Relaxed surfaces of Fe13Ir3 (Pm-3m)

Miller indices refer to the conventional cell with roughly a = 5.8 Å. A slab's termination, or an adsorbate's site, needn't be the most stable one. Unless it was free, the lattice is the bulk crystal's, which may come from another functional.

A (110) slab (39 Fe and 9 Ir atoms, net moment 120.2 μB), relaxed in r2SCAN with the first 24 atoms held:
48
Lattice="5.8397 0 0 0 8.2585 0 0 0 24.6652" pbc="T T F"
Fe 2.92 0 5.909
Fe 1.446 2.056 5.888
Fe 4.393 2.056 5.888
Fe 2.92 4.129 5.912
Fe 1.446 6.203 5.888
Fe 4.393 6.203 5.888
Fe 0 0 6.002
Ir 0 4.129 5.97
Ir 2.92 2.069 7.948
Ir 2.92 6.189 7.948
Fe 1.447 0 7.952
Fe 4.392 0 7.952
Fe 0 2.054 7.969
Fe 1.44 4.129 8.002
Fe 4.399 4.129 8.002
Fe 0 6.205 7.969
Ir 0 0 10.039
Fe 2.92 0 10.039
Fe 1.444 2.087 10.039
Fe 4.395 2.087 10.039
Fe 0 4.129 10.039
Fe 2.92 4.129 10.039
Fe 1.444 6.172 10.039
Fe 4.395 6.172 10.039
Fe 1.442 0 12.127
Fe 4.397 0 12.127
Fe 0 2.067 12.093
Ir 2.92 2.064 12.095
Fe 1.444 4.129 12.078
Fe 4.395 4.129 12.078
Fe 0 6.191 12.093
Ir 2.92 6.194 12.095
Fe 0 0 14.189
Fe 2.92 0 14.17
Fe 1.437 2.038 14.166
Fe 4.403 2.038 14.166
Ir 0 4.129 14.195
Fe 2.92 4.129 14.161
Fe 1.437 6.221 14.166
Fe 4.403 6.221 14.166
Fe 1.438 0 16.24
Fe 4.402 0 16.24
Fe 0 2.055 16.237
Ir 2.92 2.051 16.158
Fe 0 6.204 16.237
Ir 2.92 6.207 16.158
Fe 1.472 4.129 16.271
Fe 4.368 4.129 16.271

A (110) slab with O added as an adsorbate (78 Fe, 18 Ir and 1 O atoms, net moment 241.2 μB), relaxed in r2SCAN with the first 48 atoms held:
97
Lattice="5.8397 8.2585 0 -5.8397 8.2585 0 0 0 24.6652" pbc="T T F"
Fe 0 2.055 5.923
Fe -1.472 4.129 5.889
Fe 1.472 4.129 5.889
Fe 0 6.203 5.923
Fe -4.402 8.259 5.919
Fe -1.438 8.259 5.919
Fe 1.438 8.259 5.919
Fe 4.402 8.259 5.919
Fe 0 10.314 5.923
Fe -1.472 12.388 5.889
Fe 1.472 12.388 5.889
Fe 0 14.462 5.923
Ir -2.92 6.207 6.001
Ir 2.92 6.207 6.001
Ir -2.92 10.31 6.001
Ir 2.92 10.31 6.001
Fe 0 0 7.973
Fe -1.437 2.037 7.993
Fe 1.437 2.037 7.993
Fe -2.92 4.129 7.999
Ir 0 4.129 7.965
Fe 2.92 4.129 7.999
Fe -1.437 6.221 7.993
Fe 1.437 6.221 7.993
Fe -2.92 8.259 7.991
Fe 0 8.259 7.973
Fe 2.92 8.259 7.991
Fe -1.437 10.296 7.993
Fe 1.437 10.296 7.993
Ir 0 12.388 7.965
Fe -1.437 14.48 7.993
Fe 1.437 14.48 7.993
Fe -4.395 8.259 10.039
Fe -1.444 8.259 10.039
Fe 1.444 8.259 10.039
Fe 4.395 8.259 10.039
Fe 0 2.065 10.061
Fe -1.444 4.129 10.083
Fe 1.444 4.129 10.083
Ir -2.92 6.194 10.061
Fe 0 6.194 10.061
Ir 2.92 6.194 10.061
Ir -2.92 10.323 10.061
Fe 0 10.323 10.061
Ir 2.92 10.323 10.061
Fe -1.444 12.388 10.083
Fe 1.444 12.388 10.083
Fe 0 14.452 10.061
Fe -1.446 2.089 12.127
Fe 1.439 2.089 12.116
Fe -2.92 4.134 12.119
Fe 0 4.133 12.114
Fe 2.92 4.134 12.11
Fe -1.441 6.178 12.122
Fe 1.441 6.178 12.127
Fe -2.92 8.26 12.119
Ir 0.004 8.262 12.117
Fe 2.92 8.266 12.129
Ir 5.835 8.262 12.117
Fe -1.439 10.348 12.116
Fe 1.446 10.348 12.127
Fe 0 12.391 12.114
Fe -1.441 14.437 12.127
Fe 1.441 14.436 12.122
Fe 1.448 4.143 14.145
Fe -1.448 12.402 14.145
Fe -0.001 2.067 14.19
Fe -1.438 4.143 14.156
Ir -2.92 6.203 14.208
Fe 0.012 6.222 14.209
Ir 2.92 6.201 14.205
Fe -4.393 8.269 14.196
Fe -1.447 8.269 14.196
Fe 1.454 8.271 14.213
Fe 4.385 8.271 14.213
Ir -2.92 10.333 14.19
Fe 0.001 10.326 14.19
Ir 2.92 10.336 14.228
Fe 1.438 12.402 14.156
Fe -0.012 14.48 14.209
Fe 0.013 0.042 16.137
Fe -0.013 8.301 16.137
Fe -2.92 4.163 16.235
Ir 0.019 4.163 16.179
Fe -2.92 8.278 16.243
Fe -2.92 12.375 16.198
Ir -0.019 12.421 16.179
Fe -1.434 2.128 16.278
Fe 1.455 2.083 16.253
Fe -4.405 6.23 16.261
Fe -1.434 6.23 16.261
Fe 2.92 8.396 16.329
Fe -1.455 10.341 16.253
Fe 1.434 10.386 16.278
Fe 1.444 6.228 16.368
Fe 4.396 6.228 16.368
O 2.92 6.861 17.4

A (110) slab with O added as an adsorbate (78 Fe, 18 Ir and 1 O atoms, net moment 241.3 μB), relaxed in r2SCAN with the first 48 atoms held:
97
Lattice="5.8397 8.2585 0 -5.8397 8.2585 0 0 0 24.6652" pbc="T T F"
Fe 0 2.055 5.923
Fe -1.472 4.129 5.889
Fe 1.472 4.129 5.889
Fe 0 6.203 5.923
Fe -4.402 8.259 5.919
Fe -1.438 8.259 5.919
Fe 1.438 8.259 5.919
Fe 4.402 8.259 5.919
Fe 0 10.314 5.923
Fe -1.472 12.388 5.889
Fe 1.472 12.388 5.889
Fe 0 14.462 5.923
Ir -2.92 6.207 6.001
Ir 2.92 6.207 6.001
Ir -2.92 10.31 6.001
Ir 2.92 10.31 6.001
Fe 0 0 7.973
Fe -1.437 2.037 7.993
Fe 1.437 2.037 7.993
Fe -2.92 4.129 7.999
Ir 0 4.129 7.965
Fe 2.92 4.129 7.999
Fe -1.437 6.221 7.993
Fe 1.437 6.221 7.993
Fe -2.92 8.259 7.991
Fe 0 8.259 7.973
Fe 2.92 8.259 7.991
Fe -1.437 10.296 7.993
Fe 1.437 10.296 7.993
Ir 0 12.388 7.965
Fe -1.437 14.48 7.993
Fe 1.437 14.48 7.993
Fe -4.395 8.259 10.039
Fe -1.444 8.259 10.039
Fe 1.444 8.259 10.039
Fe 4.395 8.259 10.039
Fe 0 2.065 10.061
Fe -1.444 4.129 10.083
Fe 1.444 4.129 10.083
Ir -2.92 6.194 10.061
Fe 0 6.194 10.061
Ir 2.92 6.194 10.061
Ir -2.92 10.323 10.061
Fe 0 10.323 10.061
Ir 2.92 10.323 10.061
Fe -1.444 12.388 10.083
Fe 1.444 12.388 10.083
Fe 0 14.452 10.061
Fe -1.442 2.089 12.125
Fe 1.445 2.088 12.132
Fe -2.916 4.134 12.119
Fe 0 4.129 12.117
Fe -1.446 6.175 12.13
Fe 1.441 6.172 12.119
Fe -2.92 8.261 12.123
Ir 0.001 8.261 12.11
Fe 2.914 8.261 12.119
Ir 5.836 8.261 12.116
Fe -1.446 10.348 12.13
Fe 1.44 10.35 12.119
Fe -2.916 12.389 12.119
Fe 0 12.393 12.117
Fe -1.442 14.433 12.126
Fe 1.445 14.435 12.132
Fe 0.002 2.043 14.211
Fe -1.439 4.13 14.165
Fe 1.447 4.115 14.157
Ir -2.919 6.203 14.234
Fe 0.007 6.199 14.187
Ir 2.91 6.188 14.209
Fe -4.381 8.264 14.171
Fe -1.422 8.263 14.196
Fe 1.444 8.263 14.202
Fe 4.365 8.263 14.185
Ir -2.918 10.324 14.234
Fe 0.007 10.327 14.187
Ir 2.91 10.339 14.208
Fe -1.439 12.397 14.166
Fe 1.446 12.411 14.157
Fe 0.003 14.484 14.212
Ir 0.033 4.091 16.188
Fe -0.008 8.264 16.167
Fe 2.908 8.264 16.242
Fe 5.704 8.264 16.167
Ir 0.033 12.437 16.189
Fe 2.884 4.11 16.268
Fe -1.403 6.155 16.257
Fe 1.44 6.196 16.273
Fe 4.356 6.187 16.265
Fe -2.714 8.264 16.274
Fe 1.44 10.332 16.273
Fe 4.357 10.34 16.263
Fe -1.403 10.372 16.259
Fe 2.884 12.416 16.268
Fe -4.38 6.267 16.394
Fe -4.381 10.261 16.392
O -4.373 8.264 17.17

A (110) slab (78 Fe and 18 Ir atoms, net moment 240.9 μB), relaxed in r2SCAN with the first 48 atoms held:
96
Lattice="5.8397 8.2585 0 -5.8397 8.2585 0 0 0 24.6652" pbc="T T F"
Fe 0 2.055 5.923
Fe -1.472 4.129 5.889
Fe 1.472 4.129 5.889
Fe 0 6.203 5.923
Fe -4.402 8.259 5.919
Fe -1.438 8.259 5.919
Fe 1.438 8.259 5.919
Fe 4.402 8.259 5.919
Fe 0 10.314 5.923
Fe -1.472 12.388 5.889
Fe 1.472 12.388 5.889
Fe 0 14.462 5.923
Ir -2.92 6.207 6.001
Ir 2.92 6.207 6.001
Ir -2.92 10.31 6.001
Ir 2.92 10.31 6.001
Fe 0 0 7.973
Fe -1.437 2.037 7.993
Fe 1.437 2.037 7.993
Fe -2.92 4.129 7.999
Ir 0 4.129 7.965
Fe 2.92 4.129 7.999
Fe -1.437 6.221 7.993
Fe 1.437 6.221 7.993
Fe -2.92 8.259 7.991
Fe 0 8.259 7.973
Fe 2.92 8.259 7.991
Fe -1.437 10.296 7.993
Fe 1.437 10.296 7.993
Ir 0 12.388 7.965
Fe -1.437 14.48 7.993
Fe 1.437 14.48 7.993
Fe -4.395 8.259 10.039
Fe -1.444 8.259 10.039
Fe 1.444 8.259 10.039
Fe 4.395 8.259 10.039
Fe 0 2.065 10.061
Fe -1.444 4.129 10.083
Fe 1.444 4.129 10.083
Ir -2.92 6.194 10.061
Fe 0 6.194 10.061
Ir 2.92 6.194 10.061
Ir -2.92 10.323 10.061
Fe 0 10.323 10.061
Ir 2.92 10.323 10.061
Fe -1.444 12.388 10.083
Fe 1.444 12.388 10.083
Fe 0 14.452 10.061
Ir 0 0.007 12.116
Fe -1.443 2.092 12.123
Fe 1.443 2.092 12.123
Fe -2.92 4.137 12.118
Fe 0 4.137 12.114
Fe 2.92 4.137 12.117
Fe -1.443 6.181 12.124
Fe 1.442 6.181 12.123
Fe -2.92 8.265 12.125
Ir 0 8.266 12.116
Fe 2.92 8.266 12.127
Fe -1.443 10.351 12.123
Fe 1.443 10.351 12.123
Fe 0 12.395 12.114
Fe -1.442 14.44 12.123
Fe 1.443 14.439 12.124
Fe 0 2.068 14.191
Fe -1.442 4.145 14.157
Fe 1.443 4.143 14.155
Ir -2.92 6.205 14.214
Fe 0.002 6.221 14.192
Ir 2.92 6.205 14.213
Fe -4.392 8.273 14.207
Fe -1.448 8.273 14.207
Fe 1.447 8.274 14.207
Fe 4.392 8.274 14.207
Ir -2.92 10.341 14.212
Fe 0 10.327 14.191
Ir 2.92 10.343 14.212
Fe -1.443 12.402 14.155
Fe 1.442 12.403 14.157
Fe -0.002 14.479 14.192
Fe -0.001 0.022 16.157
Fe -2.92 4.152 16.248
Ir 0.003 4.15 16.189
Fe 2.92 4.152 16.243
Fe 0.001 8.281 16.157
Ir -0.003 12.409 16.189
Fe -1.447 2.082 16.27
Fe 1.45 2.077 16.272
Fe -4.396 6.224 16.272
Fe -1.444 6.224 16.272
Fe 1.446 6.227 16.275
Fe 4.393 6.227 16.275
Fe -2.92 8.278 16.254
Fe 2.92 8.283 16.252
Fe -1.45 10.336 16.272
Fe 1.447 10.34 16.27
